Relaxed point defects in CdSnBi2 (I-42d)

Each is one defect in a periodic cell, named by the atoms that it adds and removes. Nearby atoms may have rearranged, and its site needn't be the most stable one. Unless it was free, the lattice is the bulk crystal's, which may come from another functional.

One Cd vacancy (Bi24Cd11Sn12), relaxed in r2SCAN+rVV10:
47
Lattice="-10.0861 3.362 -6.6393 -3.362 10.0861 6.6393 -13.4481 6.7241 -26.5571" pbc="T T T"
Bi -18.527 8.409 -24.871
Bi -15.134 8.461 -21.625
Bi -18.479 11.747 -21.613
Bi -21.775 15.144 -21.602
Sn -13.499 6.717 -19.929
Cd -16.794 10.122 -19.9
Sn -20.08 13.479 -19.872
Bi -18.303 15.481 -18.632
Bi -11.743 8.417 -18.3
Bi -15.145 11.829 -18.233
Cd -16.926 13.691 -16.817
Sn -20.11 16.756 -16.666
Cd -10.14 6.723 -16.587
Sn -13.442 10.092 -16.602
Bi -15.159 8.368 -14.968
Bi -15.153 15.084 -14.961
Bi -11.79 5.056 -14.893
Cd -13.411 13.429 -13.313
Cd -13.527 6.714 -13.23
Bi -15.12 11.745 -11.655
Bi -8.331 5.031 -11.569
Bi -11.759 8.394 -11.626
Bi -18.594 15.16 -11.558
Cd -13.42 10.098 -9.967
Sn -16.815 13.446 -9.978
Sn -10.125 6.66 -9.902
Cd -6.928 3.214 -9.752
Bi -8.336 8.476 -8.443
Bi -11.699 11.712 -8.287
Bi -11.414 4.884 -7.911
Sn -6.799 6.701 -6.669
Cd -10.009 9.984 -6.632
Sn -13.405 13.434 -6.625
Bi -8.585 4.722 -5.376
Bi -11.73 8.36 -4.947
Cd -9.957 6.495 -3.526
Sn -6.8 3.391 -3.404
Bi -8.452 8.325 -1.75
Bi -5.04 5.039 -1.702
Bi -12.053 11.932 -1.26
Sn -3.332 3.305 -0.033
Cd -6.697 6.765 -0.04
Sn -10.065 10.114 -0.033
Bi -5.048 8.41 1.712
Bi -8.327 11.685 1.783
Sn -3.258 6.781 3.39
Cd -6.465 10.207 3.538

One Sn vacancy (Bi24Cd12Sn11), relaxed in r2SCAN+rVV10:
47
Lattice="-10.0861 3.362 -6.6393 -3.362 10.0861 6.6393 -13.4481 6.7241 -26.5571" pbc="T T T"
Cd -23.489 10.105 -33.066
Sn -20.227 10.014 -29.83
Cd -23.773 13.316 -29.611
Sn -23.55 16.769 -26.544
Cd -20.299 13.242 -26.41
Bi -18.53 8.408 -24.957
Sn -16.804 13.444 -23.224
Bi -18.532 11.667 -21.643
Bi -21.917 15.165 -21.594
Bi -14.852 7.966 -21.241
Cd -16.7 9.978 -20.069
Sn -20.166 13.454 -19.928
Bi -12.252 8.068 -18.585
Bi -15.22 11.748 -18.23
Bi -18.442 15.07 -18.173
Cd -10.219 6.901 -16.866
Sn -13.415 10 -16.677
Sn -20.109 16.897 -16.554
Cd -16.571 13.577 -16.382
Bi -11.714 5.071 -15.049
Bi -15.236 8.374 -15.027
Bi -15.441 15.601 -14.654
Cd -13.636 13.588 -13.458
Cd -13.47 6.723 -13.428
Bi -18.02 15.46 -11.917
Bi -11.806 8.362 -11.652
Bi -8.314 4.995 -11.624
Bi -15.085 11.833 -11.612
Cd -6.59 3.09 -10.157
Sn -10.02 6.745 -9.96
Cd -13.409 10.1 -9.964
Sn -16.909 13.499 -10.008
Bi -8.387 8.525 -8.258
Bi -11.705 11.748 -8.275
Sn -13.467 13.444 -6.65
Sn -6.725 6.749 -6.615
Cd -9.959 10.269 -6.449
Bi -8.435 5.139 -4.851
Bi -11.644 8.408 -4.917
Bi -5.069 5.082 -1.668
Bi -11.746 11.831 -1.656
Bi -1.62 1.651 -1.637
Bi -8.404 8.318 -1.634
Sn -3.323 3.404 -0.008
Bi -8.374 11.783 1.63
Bi -5.124 8.358 1.651
Cd -6.724 10.107 3.338

One Bi vacancy (Bi23Cd12Sn12), relaxed in r2SCAN+rVV10:
47
Lattice="-10.0861 3.362 -6.6393 -3.362 10.0861 6.6393 -13.4481 6.7241 -26.5571" pbc="T T T"
Sn -20.422 10.136 -29.793
Cd -20.466 13.558 -26.721
Sn -23.578 16.731 -26.532
Sn -16.857 10.178 -26.425
Bi -18.579 8.329 -24.909
Sn -16.823 13.437 -23.234
Bi -14.735 8.6 -22.002
Bi -18.515 11.709 -21.575
Bi -21.865 15.11 -21.581
Cd -16.657 9.959 -20.148
Sn -13.573 6.755 -19.957
Cd -17.152 16.617 -20.028
Sn -20.22 13.383 -19.865
Bi -15.258 11.692 -18.259
Bi -11.854 8.419 -18.24
Bi -18.542 15.034 -18.083
Cd -10.136 6.717 -16.641
Sn -13.596 10.03 -16.497
Cd -16.684 13.452 -16.453
Sn -20.165 16.894 -16.509
Bi -11.879 5.121 -14.924
Bi -15.36 8.453 -14.692
Bi -15.076 15.051 -14.692
Cd -13.599 6.694 -13.196
Cd -13.493 13.168 -13.131
Bi -8.363 5.078 -11.681
Bi -15.38 11.633 -11.573
Bi -11.929 8.427 -11.548
Sn -10.061 6.811 -9.982
Cd -6.727 3.427 -9.916
Sn -16.946 13.457 -9.909
Cd -13.546 10.19 -9.842
Bi -8.496 8.553 -8.24
Bi -11.772 11.787 -8.183
Sn -13.551 13.492 -6.61
Sn -7.266 6.617 -6.401
Cd -10.338 9.9 -6.43
Bi -8.558 11.77 -5.002
Bi -11.655 8.094 -4.581
Cd -8.863 5.402 -4.196
Bi -8.785 8.282 -1.973
Bi -1.732 1.79 -1.638
Bi -5.151 5.066 -1.601
Bi -11.79 11.816 -1.609
Bi -5.164 8.335 1.603
Bi -8.542 11.776 1.786
Cd -6.688 10.085 3.337
